Relaxed structures from a DFT study of these cases:
- bis(cyclopentadienyl)dimethylhafnium adsorbed on a full inhibitor layer of trimethoxy(propyl)silane (bound by Si(nPr)(OMe)3 + H* → SiC5H13O2* + CH4O; 2.5 per nm²) on amorphous HfO2 with 6.7 OH per nm²
- the reaction O-H* + HfCp2Me2 → O-Hf(C5H5)2Me* + CH4 (HfCp2Me2 = bis(cyclopentadienyl)dimethylhafnium) at a full inhibitor layer of trimethoxy(propyl)silane (bound by Si(nPr)(OMe)3 + H* → SiC5H13O2* + CH4O; 2.5 per nm²) on amorphous HfO2 with 6.7 OH per nm²
- the reaction O-H* + HfCp2Me2 → O-Hf(C5H5)Me2* + CpH (HfCp2Me2 = bis(cyclopentadienyl)dimethylhafnium) at a full inhibitor layer of trimethoxy(propyl)silane (bound by Si(nPr)(OMe)3 + H* → SiC5H13O2* + CH4O; 2.5 per nm²) on amorphous HfO2 with 6.7 OH per nm²
- bis(cyclopentadienyl)dimethylhafnium adsorbed on a full inhibitor layer of trimethoxy(propyl)silane (bound by Si(nPr)(OMe)3 + H* → SiC5H13O2* + CH4O; 2.5 per nm²), less one molecule per cell, on amorphous HfO2 with 6.7 OH per nm²
- the reaction O-H* + HfCp2Me2 → O-Hf(C5H5)2Me* + CH4 (HfCp2Me2 = bis(cyclopentadienyl)dimethylhafnium) at a full inhibitor layer of trimethoxy(propyl)silane (bound by Si(nPr)(OMe)3 + H* → SiC5H13O2* + CH4O; 2.5 per nm²), less one molecule per cell, on amorphous HfO2 with 6.7 OH per nm²
- the reaction O-[C5H13O2Si]* + HfCp2Me2 → O-Hf(C5H5)2Me* + [C5H13O2Si]Me* (HfCp2Me2 = bis(cyclopentadienyl)dimethylhafnium) at a full inhibitor layer of trimethoxy(propyl)silane (bound by Si(nPr)(OMe)3 + H* → SiC5H13O2* + CH4O; 2.5 per nm²), less one molecule per cell, on amorphous HfO2 with 6.7 OH per nm²
- the reaction O-H* + HfCp2Me2 → O-Hf(C5H5)Me2* + CpH (HfCp2Me2 = bis(cyclopentadienyl)dimethylhafnium) at a full inhibitor layer of trimethoxy(propyl)silane (bound by Si(nPr)(OMe)3 + H* → SiC5H13O2* + CH4O; 2.5 per nm²), less one molecule per cell, on amorphous HfO2 with 6.7 OH per nm²

They can include metastable forms and reference structures, such as a clean host or a free molecule. Learned potentials proposed many of the starting structures, and made any amorphous part.

A slab (C22H54Hf29O67Si2), relaxed in r2SCAN+rVV10 with the first 49 atoms held:
174
Lattice="11.0452 0 0 -0.3012 10.8186 0 0 0 32.5" pbc="T T F"
H 3.936 6.808 6
O 4.147 7.473 6.655
H 0.503 1.544 7.021
H 2.618 3.776 7.005
O 1.034 0.885 7.479
O 1.971 3.436 7.627
H 6.892 8.544 7.691
O 1.544 9.102 7.869
O 9.528 8.735 8.066
Hf 3.057 7.979 8.209
H 4.377 10.627 8.22
O 2.018 6.307 8.3
O 4.565 9.685 8.312
O 6.901 8.257 8.61
Hf -0.088 9.996 8.559
O 10.165 4.413 8.75
Hf 2.333 1.742 8.914
O 4.261 1.958 8.916
Hf 1.026 4.792 8.981
H 6.879 6.044 8.958
O 9.872 0.572 9.287
O 6.962 5.309 9.578
O 7.571 2.533 9.751
Hf 8.725 8.243 9.782
O 1.72 0.124 9.932
Hf 5.617 9.168 10.042
O 1.548 3.061 10.13
Hf 8.717 4.309 10.109
O 3.958 7.954 10.117
Hf 5.618 2.347 10.356
O 9.403 6.454 10.389
O 10.53 9.066 10.431
O 5.564 0.263 10.567
Hf 8.797 1.012 10.78
O 7.66 9.826 10.836
O 0.983 5.385 10.872
O 5.046 4.194 10.951
O 6.887 7.56 10.973
O 9.74 2.813 11.216
Hf 6.206 5.764 11.69
O 1.466 8.172 11.661
Hf 0.733 10.249 11.7
Hf -0.152 6.857 11.828
Hf 0.517 3.438 11.92
O 7.726 4.499 11.956
O 4.279 2.079 12.061
O 6.846 1.814 12.203
Hf 3.387 7.977 12.179
O 5.192 9.052 12.168
O 9.948 0.156 12.268
O 0.966 1.472 12.32
O 4.168 6.107 12.337
O 10.298 5.027 12.591
O 2.822 10.172 12.574
Hf 5.15 0.31 12.667
Hf 4.012 4.016 12.684
O 9.413 8.083 12.768
Hf 7.385 8.685 12.755
O 2.11 3.794 13.202
O 6.772 6.843 13.456
O 6.66 10.444 13.512
Hf 7.423 3.112 13.667
O 5.66 4.136 13.677
O 0.456 9.884 13.719
O 0.421 6.829 13.9
Hf 10.773 1.053 13.987
O -0.085 3.145 14.239
O 3.039 8.082 14.223
O 8.836 1.727 14.271
O 4.345 0.426 14.55
Hf 10.202 5.151 14.578
Hf 10.176 8.57 14.733
Hf 2.264 10.132 14.727
O 8.259 4.684 14.773
O 7.99 8.776 14.821
O 1.577 1.184 15.008
Hf 7.897 0.128 15.149
H 5.683 4.9 15.05
O 6.535 1.866 15.175
Hf 1.845 3.353 15.173
O 3.196 4.988 15.196
Hf 7.332 6.728 15.422
Hf 2.006 6.786 15.381
O 9.64 10.522 15.409
O 9.437 6.832 15.555
O 0.755 5.024 15.853
O 5.835 5.372 15.915
O 0.984 8.522 15.85
O 3.498 2.715 16.206
O 5.953 8.043 16.214
Hf 4.962 1.285 16.327
H 5.11 7.626 16.444
H 6.022 9.541 16.56
O 6.211 10.555 16.646
O 3.089 10.392 16.677
H 8.19 3.217 16.825
O 3.292 6.73 17.018
Hf 4.204 4.621 17.141
H 10.906 1.758 17.177
H 0.563 3.404 17.353
H 8.315 8.46 17.386
H 1.6 1.942 17.524
O 5.491 2.937 17.542
H 0.141 10.59 17.479
H 9.411 4.262 17.58
C 0.61 2.364 17.682
O 7.808 6.482 17.72
C 8.65 3.503 17.775
H 3.357 7.327 17.78
H 0.245 5.464 17.94
H 6.318 3.175 17.996
H 0.143 8.995 18.134
H 9.121 2.633 18.235
C 8.448 7.697 18.155
H 9.509 7.515 18.317
Si 3.089 10.196 18.276
C 0.169 10.045 18.422
O 4.48 0.634 18.535
O 2.857 4.42 18.603
O 5.467 5.45 18.559
H 5.81 9.298 18.633
O 7.666 3.985 18.678
H 9.065 10.275 18.681
H 0.409 2.392 18.75
O 3.782 8.822 18.823
Si 7.022 5.501 18.85
C 0.23 5.757 18.98
H 1.525 7.557 18.964
H 5.403 7.602 18.99
H 7.989 8.066 19.071
C 5.155 8.638 19.199
C 1.469 10.359 19.172
C 9.987 10.381 19.261
H 6.332 0.547 19.445
H 1.707 0.569 19.53
C 0.908 6.868 19.515
H 10.324 0.593 19.624
C 5.325 0.908 19.659
H 5.349 1.985 19.805
H 3.044 1.957 19.914
H 10.068 4.166 19.977
C 10.674 5.057 20.053
H 1.538 9.746 20.078
H 9.916 9.728 20.136
H 5.259 8.825 20.27
Hf 2.104 4.806 20.357
H 3.545 7.214 20.539
H 4.936 0.421 20.554
C 7.419 6.085 20.571
H 8.428 6.504 20.628
C 2.761 2.454 20.825
H 6.725 6.893 20.83
C 0.695 6.886 20.916
H 0.556 2.11 20.951
H 4.587 5.885 21.062
C 3.581 6.307 21.142
C -0.103 5.778 21.247
C 1.444 2.595 21.327
H 4.674 3.366 21.477
H 8.097 4.243 21.464
H 6.36 4.414 21.451
C 3.617 3.223 21.631
C 7.29 4.967 21.613
H 1.101 7.607 21.61
H 10.599 5.516 22.235
H 3.419 6.599 22.184
C 1.509 3.42 22.479
C 2.842 3.821 22.654
C 7.312 5.497 23.04
H 0.675 3.696 23.104
H 8.226 6.067 23.228
H 6.466 6.167 23.211
H 3.214 4.478 23.425
H 7.257 4.69 23.773

A slab (C21H50Hf29O67Si2), relaxed in r2SCAN+rVV10 with the first 49 atoms held:
169
Lattice="11.0452 0 0 -0.3012 10.8186 0 0 0 32.5" pbc="T T F"
H 3.936 6.808 6
O 4.147 7.473 6.655
H 0.503 1.544 7.021
H 2.618 3.776 7.005
O 1.034 0.885 7.479
O 1.971 3.436 7.627
H 6.892 8.544 7.691
O 1.544 9.102 7.869
O 9.528 8.735 8.066
Hf 3.057 7.979 8.209
H 4.377 10.627 8.22
O 2.018 6.307 8.3
O 4.565 9.685 8.312
O 6.901 8.257 8.61
Hf -0.088 9.996 8.559
O 10.165 4.413 8.75
Hf 2.333 1.742 8.914
O 4.261 1.958 8.916
Hf 1.026 4.792 8.981
H 6.879 6.044 8.958
O 9.872 0.572 9.287
O 6.962 5.309 9.578
O 7.571 2.533 9.751
Hf 8.725 8.243 9.782
O 1.72 0.124 9.932
Hf 5.617 9.168 10.042
O 1.548 3.061 10.13
Hf 8.717 4.309 10.109
O 3.958 7.954 10.117
Hf 5.618 2.347 10.356
O 9.403 6.454 10.389
O 10.53 9.066 10.431
O 5.564 0.263 10.567
Hf 8.797 1.012 10.78
O 7.66 9.826 10.836
O 0.983 5.385 10.872
O 5.046 4.194 10.951
O 6.887 7.56 10.973
O 9.74 2.813 11.216
Hf 6.206 5.764 11.69
O 1.466 8.172 11.661
Hf 0.733 10.249 11.7
Hf -0.152 6.857 11.828
Hf 0.517 3.438 11.92
O 7.726 4.499 11.956
O 4.279 2.079 12.061
O 6.846 1.814 12.203
Hf 3.387 7.977 12.179
O 5.192 9.052 12.168
O 9.955 0.154 12.261
O 0.975 1.47 12.326
O 4.172 6.11 12.341
O 10.301 5.03 12.594
O 2.825 10.168 12.571
Hf 5.161 0.314 12.662
Hf 4.014 4.015 12.681
O 9.419 8.084 12.773
Hf 7.391 8.684 12.756
O 2.112 3.8 13.195
O 6.771 6.846 13.456
O 6.662 10.441 13.512
Hf 7.426 3.112 13.671
O 5.66 4.135 13.677
O 0.463 9.881 13.725
O 0.426 6.821 13.915
Hf 10.771 1.052 13.988
O -0.086 3.143 14.219
O 3.016 8.087 14.228
O 8.837 1.724 14.269
O 4.328 0.464 14.526
Hf 10.201 5.146 14.583
Hf 10.178 8.571 14.749
Hf 2.276 10.141 14.715
O 8.258 4.683 14.768
O 7.989 8.776 14.825
O 1.556 1.193 15.04
H 5.692 4.909 15.037
Hf 7.898 0.126 15.151
O 6.539 1.862 15.166
Hf 1.844 3.358 15.159
O 3.186 5.003 15.189
Hf 7.326 6.743 15.423
Hf 1.996 6.79 15.392
O 9.639 10.519 15.399
O 9.431 6.828 15.563
O 0.741 4.978 15.878
O 5.833 5.386 15.902
O 0.959 8.518 15.89
O 3.474 2.715 16.213
O 5.94 8.056 16.205
Hf 4.957 1.29 16.315
H 5.095 7.637 16.431
H 6.007 9.551 16.558
O 3.153 10.357 16.639
O 6.205 10.563 16.643
H 8.461 2.97 16.952
O 3.328 6.759 17.001
Hf 4.201 4.621 17.119
H 0.696 0.281 17.152
H 9.225 4.54 17.251
O 5.508 2.947 17.497
H 8.034 8.587 17.618
C 8.804 3.657 17.733
O 7.786 6.541 17.753
H 3.363 7.331 17.782
H 6.372 3.199 17.872
H -0.01 5.239 17.943
H 9.513 7.654 18.023
C 0.668 0.486 18.222
H 9.569 0.882 18.178
C 8.44 7.749 18.189
Si 3.059 10.238 18.245
H 0.96 1.538 18.337
H 9.579 3.175 18.334
O 4.444 0.679 18.503
O 2.799 4.424 18.526
O 5.462 5.429 18.544
H 1.431 7.378 18.497
O 7.708 4.013 18.561
H 9.709 10.036 18.561
C 10.29 0.262 18.718
H 5.726 9.348 18.678
Si 7.017 5.5 18.836
C 0.069 5.687 18.92
O 3.693 8.887 18.909
H 0.966 9.37 18.909
C 1.36 10.392 18.946
H 5.319 7.646 19.003
C 0.856 6.818 19.214
H 8.25 7.93 19.246
C 5.076 8.679 19.243
H 6.254 0.662 19.496
C 5.228 0.997 19.659
H 10.185 0.469 19.787
H 2.877 1.926 19.762
H 5.215 2.077 19.786
H 1.42 10.637 20.013
C 10.561 5.218 20.134
H 9.908 4.367 20.251
Hf 1.98 4.802 20.25
H 5.208 8.841 20.315
H 0.301 2.17 20.44
H 4.812 0.51 20.542
C 7.329 5.978 20.603
C 0.783 7.063 20.604
H 3.616 7.065 20.552
C 2.507 2.399 20.654
H 8.326 6.393 20.767
H 6.605 6.756 20.871
C 1.141 2.576 20.98
H 4.497 5.649 21.131
H 1.293 7.851 21.136
C -0.047 6.079 21.174
C 3.529 6.157 21.151
H 6.201 4.255 21.273
H 7.931 4.05 21.373
C 7.128 4.775 21.538
C 3.274 3.09 21.609
H 4.348 3.19 21.619
C 1.076 3.337 22.175
H 10.756 5.986 22.221
H 3.329 6.461 22.184
C 2.386 3.672 22.55
H 0.172 3.631 22.686
C 7.081 5.179 23.005
H 6.242 5.855 23.187
H 7.997 5.703 23.292
H 2.673 4.279 23.395
H 6.967 4.313 23.66

A slab (C10H38Hf28O67Si2), relaxed in r2SCAN+rVV10 with the first 49 atoms held:
145
Lattice="11.0452 0 0 -0.3012 10.8186 0 0 0 30" pbc="T T F"
H 3.936 6.808 6
O 4.147 7.473 6.655
H 0.503 1.544 7.021
H 2.618 3.776 7.005
O 1.034 0.885 7.479
O 1.971 3.436 7.627
H 6.892 8.544 7.691
O 1.544 9.102 7.87
O 9.528 8.735 8.066
Hf 3.057 7.979 8.209
H 4.377 10.627 8.22
O 2.018 6.307 8.3
O 4.565 9.685 8.312
O 6.901 8.257 8.61
Hf -0.088 9.996 8.559
O 10.165 4.413 8.75
Hf 2.333 1.742 8.914
O 4.261 1.958 8.916
Hf 1.026 4.792 8.981
H 6.879 6.044 8.958
O 9.872 0.572 9.287
O 6.962 5.309 9.578
O 7.571 2.533 9.751
Hf 8.725 8.243 9.782
O 1.72 0.124 9.932
Hf 5.617 9.168 10.042
O 1.548 3.061 10.13
Hf 8.717 4.309 10.109
O 3.958 7.954 10.117
Hf 5.618 2.347 10.356
O 9.403 6.454 10.389
O 10.53 9.066 10.431
O 5.564 0.263 10.567
Hf 8.797 1.012 10.78
O 7.66 9.826 10.836
O 0.983 5.385 10.872
O 5.046 4.194 10.951
O 6.887 7.56 10.973
O 9.74 2.813 11.216
Hf 6.206 5.764 11.69
O 1.466 8.172 11.661
Hf 0.733 10.249 11.7
Hf -0.152 6.857 11.828
Hf 0.517 3.438 11.92
O 7.726 4.499 11.956
O 4.279 2.079 12.061
O 6.846 1.814 12.203
Hf 3.387 7.977 12.179
O 5.192 9.052 12.168
O 9.959 0.168 12.267
O 0.982 1.479 12.345
O 4.175 6.114 12.334
O 2.806 10.164 12.542
Hf 5.18 0.314 12.641
O 10.3 5.032 12.601
Hf 4.009 4.002 12.74
Hf 7.398 8.695 12.739
O 9.414 8.096 12.77
O 2.084 3.85 13.187
O 6.795 6.862 13.454
O 6.694 10.453 13.492
Hf 7.463 3.13 13.641
O 5.736 4.225 13.624
O 0.455 9.905 13.725
O 0.397 6.858 13.912
Hf 10.795 1.073 14.002
O 3.004 8.1 14.237
O 8.86 1.741 14.256
O -0.069 3.158 14.272
O 4.386 0.3 14.498
Hf 10.202 5.154 14.588
Hf 10.169 8.596 14.74
Hf 2.281 10.089 14.689
O 8.264 4.69 14.801
O 7.987 8.788 14.833
H 5.77 4.931 14.862
O 3.195 5.165 15.046
Hf 7.91 0.144 15.139
O 1.581 1.22 15.093
O 6.567 1.857 15.144
Hf 1.868 3.34 15.21
O 3.852 2.823 15.449
Hf 1.924 6.796 15.388
Hf 7.351 6.784 15.401
O 9.641 10.537 15.406
O 9.43 6.853 15.586
O 5.848 5.39 15.785
O 0.729 5.07 15.861
O 0.943 8.564 15.878
Hf 4.949 1.276 16.2
O 5.935 8.071 16.206
H 5.088 7.674 16.438
H 6.006 9.585 16.56
O 3.138 10.322 16.596
O 6.209 10.589 16.639
Hf 4.244 4.642 16.798
H 9.045 3.194 17.119
H 0.49 0.573 17.195
O 3.097 6.53 17.156
O 2.378 3.667 17.344
O 5.346 2.931 17.448
H 6.248 3.162 17.747
H 1.718 4.276 17.694
H 9.406 4.841 17.669
O 7.669 6.585 17.781
H 3.202 7.118 17.917
H 9.323 7.806 17.863
C 8.955 3.887 17.959
H 7.744 8.642 17.976
Si 2.867 10.274 18.18
C 0.498 0.595 18.287
O 7.575 4.043 18.268
C 8.316 7.763 18.283
H 9.437 1.155 18.391
O 5.298 5.419 18.441
O 4.106 0.813 18.458
H 0.721 9.338 18.535
H 9.442 10.244 18.504
H 0.879 1.583 18.573
Si 6.859 5.463 18.742
C 10.121 0.407 18.799
H 9.489 3.482 18.822
C 1.133 10.32 18.805
O 3.537 8.978 18.931
H 5.512 9.678 18.852
H 5.298 7.919 18.981
C 4.913 8.886 19.307
H 8.381 7.735 19.371
C 4.254 1.509 19.694
H 3.688 2.439 19.654
H 5.308 1.74 19.846
H 10.071 0.471 19.891
H 1.174 10.33 19.903
H 4.984 8.953 20.394
H 3.896 0.887 20.519
C 7.303 5.676 20.538
H 8.395 5.761 20.623
H 7.067 4.692 20.97
H 6.877 7.747 21.001
H 5.538 6.662 21.275
C 6.623 6.754 21.382
C 7.006 6.671 22.854
H 8.086 6.776 22.982
H 6.718 5.705 23.276
H 6.521 7.452 23.442

A slab (C22H54Hf29O67Si2), relaxed in r2SCAN+rVV10 with the first 49 atoms held:
174
Lattice="11.0452 0 0 -0.3012 10.8186 0 0 0 32.5" pbc="T T F"
H 3.936 6.808 6
O 4.147 7.473 6.655
H 0.503 1.544 7.021
H 2.618 3.776 7.005
O 1.034 0.885 7.479
O 1.971 3.436 7.627
H 6.892 8.544 7.691
O 1.544 9.102 7.869
O 9.528 8.735 8.066
Hf 3.057 7.979 8.209
H 4.377 10.627 8.22
O 2.018 6.307 8.3
O 4.565 9.685 8.312
O 6.901 8.257 8.61
Hf -0.088 9.996 8.559
O 10.165 4.413 8.75
Hf 2.333 1.742 8.914
O 4.261 1.958 8.916
Hf 1.026 4.792 8.981
H 6.879 6.044 8.958
O 9.872 0.572 9.287
O 6.962 5.309 9.578
O 7.571 2.533 9.751
Hf 8.725 8.243 9.782
O 1.72 0.124 9.932
Hf 5.617 9.168 10.042
O 1.548 3.061 10.13
Hf 8.717 4.309 10.109
O 3.958 7.954 10.117
Hf 5.618 2.347 10.356
O 9.403 6.454 10.389
O 10.53 9.066 10.431
O 5.564 0.263 10.567
Hf 8.797 1.012 10.78
O 7.66 9.826 10.836
O 0.983 5.385 10.872
O 5.046 4.194 10.951
O 6.887 7.56 10.973
O 9.74 2.813 11.216
Hf 6.206 5.764 11.69
O 1.466 8.172 11.661
Hf 0.733 10.249 11.7
Hf -0.152 6.857 11.828
Hf 0.517 3.438 11.92
O 7.726 4.499 11.956
O 4.279 2.079 12.061
O 6.846 1.814 12.203
Hf 3.387 7.977 12.179
O 5.192 9.052 12.168
O 9.956 0.157 12.262
O 0.979 1.473 12.332
O 4.172 6.108 12.338
O 10.3 5.029 12.598
O 2.821 10.163 12.57
Hf 5.16 0.312 12.662
Hf 4.016 4.016 12.685
Hf 7.388 8.685 12.75
O 9.417 8.086 12.768
O 2.113 3.801 13.196
O 6.768 6.851 13.455
O 6.667 10.441 13.504
Hf 7.432 3.114 13.665
O 5.665 4.142 13.679
O 0.464 9.887 13.722
O 0.422 6.82 13.912
Hf 10.777 1.054 13.994
O -0.084 3.146 14.222
O 3.024 8.079 14.233
O 8.846 1.733 14.272
O 4.329 0.429 14.525
Hf 10.202 5.146 14.591
Hf 10.177 8.573 14.734
Hf 2.267 10.125 14.731
O 8.252 4.696 14.769
O 7.984 8.773 14.822
H 5.697 4.939 15.015
Hf 7.904 0.127 15.144
O 1.543 1.191 15.065
O 6.54 1.848 15.133
Hf 1.842 3.355 15.159
O 3.205 5.002 15.183
Hf 1.989 6.779 15.396
Hf 7.337 6.76 15.42
O 9.64 10.512 15.394
O 9.44 6.837 15.562
O 0.753 4.984 15.875
O 5.826 5.416 15.886
O 0.969 8.522 15.862
O 3.486 2.706 16.182
Hf 4.969 1.274 16.291
O 5.958 8.064 16.251
H 5.125 7.648 16.515
H 6.03 9.543 16.573
O 6.225 10.561 16.639
H 8.937 3.222 16.723
O 3.12 10.391 16.663
Hf 4.232 4.594 17.071
O 3.25 6.718 17.057
O 5.543 2.948 17.416
H 9.584 4.693 17.494
H 6.466 3.208 17.626
H 0.233 9.842 17.592
C 9.042 3.759 17.67
O 7.808 6.568 17.735
H 7.993 8.621 17.763
H 3.124 7.256 17.85
H 10.246 1.052 18.006
H 9.519 7.708 17.959
O 7.744 4.007 18.194
C 8.461 7.748 18.225
Si 3.018 10.397 18.274
H 1.644 1.247 18.396
H 9.608 3.158 18.379
O 4.573 0.68 18.479
O 2.826 4.294 18.481
O 5.506 5.385 18.552
C 0.177 10.248 18.605
H 9.054 10.456 18.561
C 10.246 0.245 18.744
Si 7.082 5.424 18.739
H 5.484 9.012 18.79
C 1.729 0.271 18.898
O 3.398 8.996 19.004
H 6.503 0.502 19.163
H 4.755 7.463 19.244
H 8.359 7.829 19.307
H 0.163 9.385 19.28
C 4.699 8.542 19.389
C 5.538 0.874 19.514
H 10.15 0.687 19.739
H 5.613 1.94 19.718
H 10.662 4.559 19.656
H 1.399 7.116 19.685
H 1.795 0.491 19.971
H -0.058 2.871 20.075
Hf 2.266 4.533 20.291
H 5.243 0.336 20.415
C 0.142 3.907 20.364
H 4.859 8.766 20.447
C 7.607 5.664 20.505
H 8.672 5.921 20.563
C 1.853 6.695 20.592
H 7.655 10.133 20.568
H 3.572 1.817 20.853
H 5.209 3.959 20.925
H 7.547 4.659 20.947
H 2.642 7.379 20.907
H 6.91 7.656 20.981
H 5.711 6.405 21.201
C 6.772 6.632 21.343
H 10.74 4.065 21.35
H 1.081 6.713 21.377
H 9.979 9.214 21.402
C 3.44 2.701 21.456
C 4.303 3.824 21.499
C 7.984 10.066 21.597
C 9.176 9.597 22.017
C 2.34 2.959 22.309
C 3.727 4.773 22.379
H 1.498 2.304 22.472
H 4.13 5.744 22.62
H 6.502 0.096 22.697
C 7.196 10.491 22.749
C 7.124 6.581 22.823
C 2.524 4.234 22.88
H 8.186 6.797 22.968
H 6.927 5.588 23.233
H 6.553 7.311 23.4
H 1.838 4.734 23.548
C 9.235 9.698 23.507
H 10.065 10.335 23.838
C 7.908 10.281 23.873
H 9.405 8.725 23.985
H 7.601 10.499 24.885

A slab (C17H48Hf29O67Si2), relaxed in r2SCAN+rVV10 with the first 49 atoms held:
163
Lattice="11.0452 0 0 -0.3012 10.8186 0 0 0 32.5" pbc="T T F"
H 3.936 6.808 6
O 4.147 7.473 6.655
H 0.503 1.544 7.021
H 2.618 3.776 7.005
O 1.034 0.885 7.479
O 1.971 3.436 7.627
H 6.892 8.544 7.691
O 1.544 9.102 7.869
O 9.528 8.735 8.066
Hf 3.057 7.979 8.209
H 4.377 10.627 8.22
O 2.018 6.307 8.3
O 4.565 9.685 8.312
O 6.901 8.257 8.61
Hf -0.088 9.996 8.559
O 10.165 4.413 8.75
Hf 2.333 1.742 8.914
O 4.261 1.958 8.916
Hf 1.026 4.792 8.981
H 6.879 6.044 8.958
O 9.872 0.572 9.287
O 6.962 5.309 9.578
O 7.571 2.533 9.751
Hf 8.725 8.243 9.782
O 1.72 0.124 9.932
Hf 5.617 9.168 10.042
O 1.548 3.061 10.13
Hf 8.717 4.309 10.109
O 3.958 7.954 10.117
Hf 5.618 2.347 10.356
O 9.403 6.454 10.389
O 10.53 9.066 10.431
O 5.564 0.263 10.567
Hf 8.797 1.012 10.78
O 7.66 9.826 10.836
O 0.983 5.385 10.872
O 5.046 4.194 10.951
O 6.887 7.56 10.973
O 9.74 2.813 11.216
Hf 6.206 5.764 11.69
O 1.466 8.172 11.661
Hf 0.733 10.249 11.7
Hf -0.152 6.857 11.828
Hf 0.517 3.438 11.92
O 7.726 4.499 11.956
O 4.279 2.079 12.061
O 6.846 1.814 12.203
Hf 3.387 7.977 12.179
O 5.192 9.052 12.168
O 9.957 0.159 12.26
O 0.981 1.474 12.334
O 4.173 6.109 12.339
O 10.3 5.03 12.597
O 2.824 10.164 12.568
Hf 5.164 0.314 12.663
Hf 4.017 4.014 12.682
Hf 7.386 8.688 12.749
O 9.415 8.089 12.763
O 2.113 3.81 13.2
O 6.772 6.849 13.452
O 6.665 10.443 13.511
Hf 7.431 3.111 13.673
O 5.664 4.141 13.677
O 0.461 9.89 13.719
O 0.419 6.823 13.913
Hf 10.775 1.055 13.996
O -0.085 3.146 14.218
O 3.015 8.079 14.231
O 8.842 1.726 14.276
O 4.331 0.444 14.523
Hf 10.196 5.144 14.59
Hf 10.173 8.572 14.727
Hf 2.271 10.127 14.713
O 8.255 4.679 14.785
O 7.982 8.776 14.821
H 5.699 4.929 15.01
O 1.541 1.196 15.073
O 6.54 1.855 15.147
Hf 7.897 0.126 15.156
Hf 1.84 3.362 15.159
O 3.19 5.022 15.197
Hf 1.975 6.791 15.405
Hf 7.325 6.765 15.417
O 9.635 10.512 15.394
O 9.431 6.836 15.55
O 0.74 4.984 15.88
O 5.826 5.409 15.88
O 0.962 8.534 15.858
O 3.51 2.723 16.146
O 5.926 8.071 16.206
Hf 4.963 1.286 16.299
H 5.084 7.658 16.443
H 6.005 9.56 16.578
O 3.133 10.353 16.629
O 6.205 10.572 16.653
H 9.031 3.225 17.002
Hf 4.229 4.616 17.07
O 3.261 6.737 17.057
O 5.541 2.963 17.447
H -0.011 9.898 17.447
H 9.507 4.857 17.526
H 9.041 8.23 17.475
H 6.449 3.227 17.694
O 7.776 6.631 17.723
H 3.201 7.316 17.829
C 9.063 3.913 17.853
H 10.029 1.078 18.203
C 8.292 7.887 18.189
Si 2.888 10.395 18.22
H 1.475 1.174 18.3
O 7.738 4.103 18.331
H 7.483 8.616 18.256
O 2.789 4.253 18.442
O 4.349 0.769 18.468
O 5.466 5.455 18.54
C -0.016 10.194 18.495
H 8.861 10.401 18.518
H 9.688 3.486 18.64
H -0.138 6.182 18.558
C 1.549 0.191 18.79
C 10.053 0.153 18.788
Si 7.029 5.537 18.775
H 1.212 7.248 18.913
H 5.398 9.564 18.905
H 5.037 7.827 19.007
O 3.366 9.049 19.014
H 0.003 9.266 19.074
H 8.789 7.767 19.151
C 0.565 6.474 19.346
C 4.742 8.817 19.358
C 4.774 1.334 19.708
H 5.864 1.338 19.737
H 9.966 0.419 19.845
H 4.409 2.359 19.78
H 1.622 0.395 19.865
H 0.182 2.249 19.856
Hf 1.887 4.821 20.029
H -0.008 6.949 20.15
H 3.917 6.602 20.368
H 4.837 8.852 20.444
H 4.393 0.731 20.537
C 7.594 5.914 20.506
H 8.688 6.007 20.462
C 0.486 2.888 20.667
H 7.137 8.026 20.709
H 9.842 4.324 20.833
H 7.41 4.994 21.078
C 3.451 5.945 21.106
C 10.799 3.979 21.189
H 2.461 2.038 21.269
C 7.021 7.102 21.284
C 1.687 2.776 21.413
H 5.947 6.958 21.419
H 4.242 5.282 21.477
H 3.092 6.548 21.946
C 0.494 4.537 22.251
C 1.688 3.801 22.389
H 8.768 7.454 22.52
C 7.696 7.273 22.639
H 0.218 5.409 22.825
H 2.475 3.997 23.1
H 7.58 6.372 23.247
H 7.275 8.111 23.198
